Relaxed point defects in MgTe3Hg2 (P3m1)

Each is one defect in a periodic cell, named by the atoms that it adds and removes. Nearby atoms may have rearranged, and its site needn't be the most stable one. Unless it was free, the lattice is the bulk crystal's, which may come from another functional.

Hg in place of one Te atom (Hg19Mg9Te26, charge -2), loosely relaxed in r2SCAN+rVV10:
54
Lattice="6.9062 -3.9873 -11.202 0 7.9746 -11.202 6.9062 3.9873 11.202" pbc="T T T"
Mg 6.899 3.974 -22.358
Te 6.907 3.967 -19.533
Hg 5.648 4.676 -15.076
Hg 7.184 1.218 -15.015
Hg 8.005 5.992 -14.46
Te 6.926 1.343 -12.076
Te 4.617 5.302 -12.076
Te 9.231 5.304 -11.838
Mg 9.221 0.012 -11.162
Mg 4.647 7.957 -11.231
Mg 6.875 4.001 -11.118
Mg 2.328 4.083 -11.133
Mg 9.178 7.995 -11.116
Te 4.362 0.136 -8.627
Te 11.566 3.961 -8.469
Te 4.603 7.979 -8.406
Te 9.246 0.025 -8.338
Te 6.866 3.938 -8.322
Te 2.309 4.046 -8.301
Te 9.233 8.022 -8.318
Hg 6.76 -1.216 -8.07
Hg 6.942 6.622 -7.465
Hg 9.25 2.722 -7.396
Hg 11.492 6.596 -7.391
Hg 4.567 2.646 -7.215
Hg 2.401 6.661 -7.22
Hg 5.91 -0.8 -5.372
Te 6.663 6.81 -4.652
Te 9.513 2.959 -4.6
Te 11.439 6.194 -4.599
Te 4.936 2.554 -4.467
Te 2.299 7.005 -4.464
Hg 7.986 0.707 -3.967
Hg 4.348 5.199 -3.873
Hg 6.863 9.661 -3.892
Hg 11.682 1.177 -3.808
Hg 2.614 1.154 -3.733
Hg 8.838 5.585 -3.561
Te 6.931 1.307 -0.915
Te 11.502 1.309 -0.871
Te 4.602 5.279 -0.899
Te 6.934 9.334 -0.907
Te 2.301 1.329 -0.815
Te 9.1 5.375 -0.764
Mg 11.472 4.012 -0.219
Mg 4.675 7.938 -0.075
Mg 6.84 3.891 0.054
Te 6.852 3.936 2.893
Hg 6.926 6.627 3.79
Hg 4.64 2.572 4.007
Hg 9.204 2.696 3.982
Te 7.129 6.493 6.614
Te 9.467 2.423 6.733
Te 4.253 2.493 6.754

Hg in place of one Te atom (Hg19Mg9Te26, charge -4), relaxed in r2SCAN+rVV10:
54
Lattice="6.9062 -3.9873 -11.202 0 7.9746 -11.202 6.9062 3.9873 11.202" pbc="T T T"
Hg 7.166 3.966 -17.797
Hg 6.918 1.437 -14.807
Hg 4.722 5.243 -14.838
Hg 9.113 5.239 -14.796
Te 6.858 1.328 -11.926
Te 4.549 5.33 -11.948
Te 9.181 5.334 -11.918
Mg 4.549 -0.012 -11.003
Mg 9.163 -0.022 -11.032
Mg 6.86 4.003 -11.049
Mg 11.503 4.009 -11.031
Mg 2.228 4.053 -10.963
Mg 4.489 7.98 -10.978
Mg 9.182 8.007 -11.013
Hg 1.684 6.992 -9.221
Hg 6.876 -2.189 -8.97
Hg 12.3 7.112 -8.867
Te 8.95 -0.156 -8.259
Te 7.034 3.939 -8.288
Te 11.537 4.279 -8.259
Te 4.685 -0.069 -8.225
Te 2.387 4.133 -8.171
Te 4.486 7.799 -8.189
Te 9.342 7.926 -8.24
Hg 9.571 2.457 -7.55
Hg 4.654 2.626 -7.475
Hg 6.961 6.686 -7.489
Te 6.917 -1.318 -4.688
Te 2.345 6.61 -4.652
Te 11.521 6.634 -4.718
Te 4.706 2.659 -4.568
Te 9.137 2.705 -4.613
Te 6.947 6.553 -4.576
Hg 2.352 1.341 -3.804
Hg 11.456 1.344 -3.797
Hg 6.908 9.252 -3.8
Hg 4.578 5.327 -3.595
Hg 9.366 5.359 -3.551
Hg 6.969 1.198 -3.525
Te 2.293 1.377 -0.928
Te 11.421 1.367 -0.899
Te 6.85 9.272 -0.921
Te 6.836 1.325 -0.656
Te 4.557 5.328 -0.694
Te 9.17 5.36 -0.676
Mg 13.768 0.016 0.012
Mg 6.867 4.003 0.142
Te 6.791 4.03 2.926
Hg 9.178 2.666 3.647
Hg 4.465 2.545 3.666
Hg 6.931 6.785 3.689
Te 4.537 2.622 6.586
Te 9.243 2.627 6.577
Te 6.894 6.692 6.599

Hg in place of one Te atom (Hg19Mg9Te26, charge -1, atomic moments summing to 0.6 μB), relaxed in r2SCAN+rVV10:
54
Lattice="6.9062 -3.9873 -11.202 0 7.9746 -11.202 6.9062 3.9873 11.202" pbc="T T T"
Mg 6.913 3.986 -22.356
Te 6.903 3.948 -19.527
Hg 7.18 1.21 -14.984
Hg 5.408 4.762 -15.002
Hg 8.15 6.01 -14.619
Te 6.925 1.317 -12.066
Te 4.643 5.309 -12.116
Te 9.173 5.323 -11.944
Mg 9.213 -0.011 -11.157
Mg 2.339 4.075 -11.168
Mg 6.872 3.967 -11.14
Te 4.425 0.098 -8.477
Te 11.544 3.984 -8.516
Te 6.88 3.954 -8.351
Te 4.608 7.968 -8.424
Te 9.224 8.009 -8.353
Te 9.254 0.036 -8.328
Te 2.307 4.065 -8.347
Hg 6.827 -1.264 -8.008
Hg 6.937 6.63 -7.459
Hg 9.256 2.74 -7.406
Hg 11.474 6.594 -7.39
Hg 4.559 2.723 -7.265
Hg 2.388 6.674 -7.225
Hg 5.914 -0.877 -5.228
Te 9.528 2.936 -4.612
Te 11.476 6.214 -4.597
Te 6.755 6.759 -4.629
Te 4.882 2.546 -4.511
Te 2.307 6.983 -4.461
Hg 7.82 0.833 -3.94
Hg 2.538 1.18 -3.752
Hg 11.685 1.181 -3.774
Hg 4.47 5.238 -3.783
Hg 6.858 9.56 -3.803
Hg 8.925 5.522 -3.486
Te 6.938 1.319 -0.961
Te 11.515 1.305 -0.857
Te 4.596 5.281 -0.872
Te 6.935 9.335 -0.878
Te 2.311 1.321 -0.835
Te 9.152 5.35 -0.698
Mg 11.515 3.976 -0.093
Mg 4.639 7.963 -0.125
Mg 4.663 0 -0.049
Mg 6.854 3.896 0.037
Mg 9.175 0.035 0.055
Te 6.845 3.938 2.858
Hg 6.921 6.635 3.726
Hg 4.632 2.568 3.976
Hg 9.137 2.663 3.956
Te 7.089 6.516 6.564
Te 9.408 2.449 6.712
Te 4.293 2.498 6.733

Hg in place of one Te atom (Hg19Mg9Te26, charge -3, atomic moments summing to 0.6 μB), relaxed in r2SCAN+rVV10:
54
Lattice="6.9062 -3.9873 -11.202 0 7.9746 -11.202 6.9062 3.9873 11.202" pbc="T T T"
Mg 6.891 3.982 -22.347
Hg 7.02 3.948 -17.654
Hg 6.903 1.443 -14.809
Hg 4.722 5.253 -14.824
Hg 9.104 5.26 -14.797
Te 4.564 5.329 -11.95
Te 6.877 1.324 -11.941
Te 9.194 5.338 -11.931
Mg 4.567 -0.012 -11.058
Mg 9.184 -0.019 -11.056
Mg 6.876 3.998 -11.087
Mg 2.254 4.007 -11.036
Mg 11.512 4.008 -11.05
Mg 4.549 7.991 -11.034
Mg 9.195 8.007 -11.046
Hg 1.65 7.022 -9.026
Hg 6.938 -2.215 -8.776
Hg 12.299 7.064 -8.782
Te 4.711 -0.076 -8.278
Te 8.977 -0.137 -8.278
Te 7.027 3.939 -8.311
Te 11.515 4.242 -8.273
Te 9.347 7.912 -8.272
Te 2.361 4.147 -8.244
Te 4.469 7.815 -8.247
Hg 9.526 2.474 -7.499
Hg 4.68 2.64 -7.456
Hg 6.961 6.65 -7.473
Te 6.9 -1.299 -4.693
Te 2.316 6.635 -4.676
Te 11.489 6.64 -4.701
Te 4.646 2.672 -4.579
Te 9.148 2.687 -4.595
Te 6.922 6.6 -4.588
Hg 2.298 1.332 -3.786
Hg 11.489 1.335 -3.77
Hg 6.899 9.305 -3.79
Hg 6.932 1.23 -3.566
Hg 4.573 5.348 -3.619
Hg 9.322 5.344 -3.582
Te 11.477 1.341 -0.86
Te 2.297 1.353 -0.898
Te 6.88 9.28 -0.9
Te 6.868 1.34 -0.698
Te 4.567 5.333 -0.727
Te 9.176 5.328 -0.712
Mg 6.87 4.003 0.123
Te 6.834 4.01 2.911
Hg 4.483 2.564 3.658
Hg 9.218 2.644 3.667
Hg 6.911 6.768 3.665
Te 4.527 2.629 6.576
Te 9.248 2.632 6.573
Te 6.886 6.709 6.577

One interstitial Mg atom (Hg48Mg25Te72, charge +2), relaxed in r2SCAN+rVV10:
145
Lattice="6.9062 11.9619 -11.202 6.9062 11.9619 11.202 13.8124 -7.9746 -11.202" pbc="T T T"
Te 20.668 3.961 -19.583
Hg 16.109 6.677 -18.63
Hg 20.618 6.705 -18.598
Hg 18.132 2.493 -18.521
Te 16.1 -1.301 -15.847
Te 18.441 2.672 -15.774
Te 16.103 6.649 -15.825
Te 20.72 6.642 -15.813
Te 23.015 10.603 -15.777
Hg 16.113 1.348 -14.859
Hg 13.801 5.31 -14.875
Hg 18.402 5.355 -14.865
Hg 11.562 9.288 -14.879
Hg 16.117 9.306 -14.875
Hg 20.68 9.299 -14.865
Te 13.799 -2.648 -12.031
Te 11.505 1.328 -12.037
Te 16.108 1.328 -12.02
Te 13.806 5.319 -12.032
Te 18.413 5.319 -12.024
Te 11.503 9.296 -12.036
Te 16.114 9.305 -12.031
Te 20.718 9.302 -12.024
Te 18.413 13.293 -12.034
Te 23.015 13.292 -12.02
Mg 16.108 -3.915 -11.211
Mg 13.806 0.007 -11.217
Mg 18.41 0.009 -11.217
Mg 11.508 3.985 -11.207
Mg 16.107 3.991 -11.203
Mg 20.713 3.995 -11.189
Mg 9.204 7.964 -11.232
Mg 13.814 7.979 -11.229
Mg 18.415 7.976 -11.2
Mg 23.015 7.974 -11.188
Mg 11.56 11.932 -11.216
Mg 16.115 11.959 -11.226
Mg 20.71 11.962 -11.202
Mg 25.311 11.958 -11.219
Mg 27.557 15.922 -11.211
Mg 9.206 13.291 -9.142
Te 11.485 -3.969 -8.441
Te 16.111 -3.93 -8.382
Te 9.208 -0.001 -8.414
Te 13.768 -0.001 -8.424
Te 11.497 3.988 -8.41
Te 16.107 3.981 -8.409
Te 9.193 7.941 -8.439
Te 13.78 7.944 -8.434
Te 18.396 7.987 -8.408
Te 11.55 11.939 -8.383
Te 16.121 12.011 -8.43
Te 20.721 11.974 -8.408
Te 18.411 15.96 -8.413
Te 23.004 15.991 -8.425
Hg 9.202 2.652 -7.454
Hg 13.798 2.67 -7.453
Hg 18.435 2.681 -7.481
Hg 16.108 6.637 -7.462
Hg 23.01 10.606 -7.48
Hg 18.419 10.651 -7.472
Hg 20.707 14.632 -7.455
Hg 11.485 -1.335 -7.426
Hg 6.918 6.622 -7.419
Hg 11.486 6.628 -7.424
Hg 20.682 6.666 -7.422
Hg 9.21 10.516 -7.394
Hg 11.613 14.678 -7.398
Hg 16.125 14.657 -7.418
Hg 16.114 -1.004 -7.325
Hg 14.111 10.46 -7.311
Te 6.916 -1.335 -4.652
Te 11.502 -1.319 -4.622
Te 18.391 2.647 -4.649
Te 4.656 2.687 -4.592
Te 9.212 2.656 -4.633
Te 13.816 2.662 -4.633
Te 6.902 6.632 -4.612
Te 11.505 6.63 -4.618
Te 16.103 6.668 -4.637
Te 20.655 6.683 -4.591
Te 9.202 10.641 -4.608
Te 13.779 10.649 -4.568
Te 18.39 10.632 -4.648
Te 11.498 14.612 -4.611
Te 16.126 14.626 -4.616
Te 20.717 14.62 -4.634
Te 13.819 18.612 -4.615
Te 18.411 18.603 -4.637
Hg 6.951 1.293 -3.666
Hg 11.523 1.346 -3.675
Hg 16.103 1.324 -3.658
Hg 9.21 5.303 -3.664
Hg 13.831 5.319 -3.672
Hg 18.365 5.286 -3.679
Hg 4.567 5.367 -3.669
Hg 6.93 9.274 -3.661
Hg 11.481 9.269 -3.661
Hg 16.105 9.313 -3.654
Hg 20.715 9.367 -3.676
Hg 9.205 13.294 -3.651
Hg 13.83 13.333 -3.661
Hg 18.432 13.275 -3.678
Hg 11.545 17.27 -3.674
Hg 16.124 17.282 -3.665
Te 2.293 1.335 -0.776
Te 6.91 1.339 -0.824
Te 4.607 5.328 -0.828
Te 9.209 5.325 -0.824
Te 13.809 5.321 -0.83
Te 18.398 5.326 -0.834
Te 6.903 9.314 -0.821
Te 11.502 9.311 -0.822
Te 16.102 9.308 -0.818
Te 9.205 13.292 -0.823
Te 13.802 13.288 -0.823
Te 11.5 17.273 -0.831
Te 16.105 17.268 -0.825
Te 13.806 21.257 -0.821
Mg 6.909 3.999 -0.027
Mg 11.509 3.987 -0.006
Mg 16.105 3.987 -0.017
Mg 9.201 7.982 0.004
Mg 13.802 7.974 -0.002
Mg 18.406 7.982 -0.03
Mg 11.504 11.964 0.016
Mg 16.112 11.968 -0.003
Mg 13.801 15.947 0.002
Te 6.93 4.013 2.765
Te 4.643 7.977 2.779
Te 9.202 7.978 2.797
Te 13.809 7.977 2.789
Te 6.922 11.983 2.809
Te 11.496 11.97 2.812
Te 9.196 15.923 2.812
Te 13.806 15.946 2.795
Te 11.528 19.9 2.778
Hg 11.51 6.657 3.745
Hg 13.807 10.64 3.719
Hg 6.928 6.645 3.784
Hg 9.208 10.621 3.773
Hg 11.52 14.627 3.778
Te 9.205 10.573 6.606
Hg 9.202 13.298 7.136
Hg 6.853 9.308 7.537

One Hg vacancy (Hg47Mg24Te72, charge -2), relaxed in r2SCAN+rVV10:
143
Lattice="6.9062 11.9619 -11.202 6.9062 11.9619 11.202 13.8124 -7.9746 -11.202" pbc="T T T"
Mg 20.715 3.998 -22.24
Te 20.722 4.398 -19.495
Hg 18.613 2.769 -18.751
Te 20.718 6.644 -16.22
Te 18.415 2.718 -15.872
Te 16.177 6.61 -15.881
Te 22.969 10.593 -15.876
Te 16.115 -1.33 -15.805
Hg 16.177 1.36 -14.888
Hg 13.884 5.349 -14.907
Hg 18.623 5.426 -14.911
Hg 20.728 9.068 -14.901
Hg 11.524 9.309 -14.882
Hg 16.198 9.251 -14.939
Te 18.427 5.319 -12.065
Te 16.118 9.298 -12.06
Te 20.722 9.288 -12.056
Te 13.802 -2.679 -11.976
Te 11.508 1.321 -12.022
Te 16.114 1.316 -12.03
Te 13.814 5.315 -12.04
Te 11.508 9.305 -12.025
Te 18.418 13.287 -12.045
Te 23.028 13.29 -12.032
Mg 13.811 -0.01 -11.155
Mg 11.51 3.985 -11.19
Mg 16.124 3.983 -11.211
Mg 20.717 3.989 -11.197
Mg 9.202 7.976 -11.171
Mg 13.82 7.976 -11.194
Mg 18.418 7.97 -11.202
Mg 16.12 11.949 -11.192
Mg 11.51 11.962 -11.151
Mg 20.724 11.953 -11.21
Mg 16.105 -3.993 -11.041
Te 13.809 -0.051 -8.376
Te 9.25 -0.041 -8.383
Te 6.921 3.99 -8.391
Te 11.52 3.994 -8.394
Te 16.112 3.98 -8.408
Te 20.707 3.974 -8.398
Te 9.197 8.027 -8.379
Te 13.819 7.981 -8.395
Te 18.424 7.969 -8.401
Te 16.113 11.95 -8.393
Te 11.49 11.973 -8.37
Te 20.727 11.966 -8.407
Te 25.337 12.008 -8.382
Te 13.764 15.936 -8.38
Te 18.409 15.932 -8.388
Te 23.054 15.967 -8.379
Te 11.858 -4.195 -8.29
Te 15.775 -4.19 -8.297
Hg 9.4 -5.2 -7.556
Hg 16.125 -1.544 -7.553
Hg 9.022 10.752 -7.553
Hg 11.507 -1.561 -7.539
Hg 13.814 2.598 -7.453
Hg 11.32 14.72 -7.547
Hg 9.225 2.632 -7.444
Hg 18.401 2.623 -7.433
Hg 16.118 6.638 -7.434
Hg 20.729 6.637 -7.436
Hg 6.909 6.662 -7.427
Hg 11.495 6.667 -7.44
Hg 18.432 10.636 -7.436
Hg 13.778 10.652 -7.427
Hg 23.043 10.656 -7.431
Hg 16.082 14.62 -7.437
Hg 20.767 14.648 -7.449
Te 11.571 -1.373 -4.666
Te 9.206 10.694 -4.671
Te 11.452 14.587 -4.666
Te 6.939 -1.354 -4.618
Te 4.605 2.645 -4.609
Te 9.222 2.647 -4.617
Te 13.824 2.648 -4.621
Te 18.408 2.655 -4.606
Te 16.127 6.64 -4.604
Te 20.719 6.639 -4.607
Te 6.894 6.675 -4.6
Te 11.513 6.659 -4.61
Te 13.82 10.627 -4.598
Te 18.434 10.616 -4.609
Te 16.108 14.604 -4.609
Te 20.734 14.618 -4.618
Te 13.783 18.603 -4.596
Te 18.427 18.596 -4.615
Hg 6.917 1.308 -3.676
Hg 11.527 1.256 -3.711
Hg 16.117 1.252 -3.688
Hg 9.194 5.323 -3.692
Hg 13.812 5.308 -3.667
Hg 11.455 9.349 -3.697
Hg 6.906 9.4 -3.731
Hg 13.747 13.322 -3.701
Hg 18.435 13.29 -3.675
Hg 9.005 13.403 -3.716
Hg 11.431 17.23 -3.731
Hg 16.101 17.283 -3.691
Hg 4.608 5.312 -3.645
Hg 18.426 5.307 -3.607
Hg 16.125 9.303 -3.637
Hg 20.737 9.293 -3.603
Te 6.903 9.308 -0.852
Te 9.192 13.297 -0.863
Te 11.506 17.277 -0.85
Te 2.293 1.331 -0.78
Te 6.908 1.326 -0.82
Te 4.58 5.301 -0.79
Te 9.203 5.317 -0.826
Te 13.809 5.32 -0.812
Te 18.422 5.32 -0.779
Te 11.502 9.31 -0.83
Te 16.131 9.291 -0.782
Te 13.812 13.292 -0.832
Te 16.11 17.28 -0.825
Te 13.81 21.292 -0.786
Mg 6.901 3.989 0.031
Mg 11.506 3.983 0.018
Mg 16.113 3.985 0.047
Mg 4.614 7.975 0.016
Mg 9.196 7.982 0.012
Mg 13.803 7.985 0.024
Mg 11.497 11.974 -0.007
Mg 16.106 11.959 0.029
Mg 9.209 15.944 0.005
Mg 13.8 15.952 0.011
Mg 11.512 19.926 0.024
Mg 18.412 7.966 0.173
Te 4.582 7.939 2.811
Te 9.215 7.964 2.812
Te 13.859 7.959 2.813
Te 11.514 11.96 2.796
Te 9.214 15.959 2.804
Hg 6.901 6.638 3.779
Hg 11.542 6.644 3.76
Hg 9.208 10.631 3.763
Hg 13.826 10.626 3.755
Hg 11.518 14.623 3.765
Te 9.206 10.636 6.593
Hg 6.901 9.307 7.561
Hg 9.203 13.295 7.593
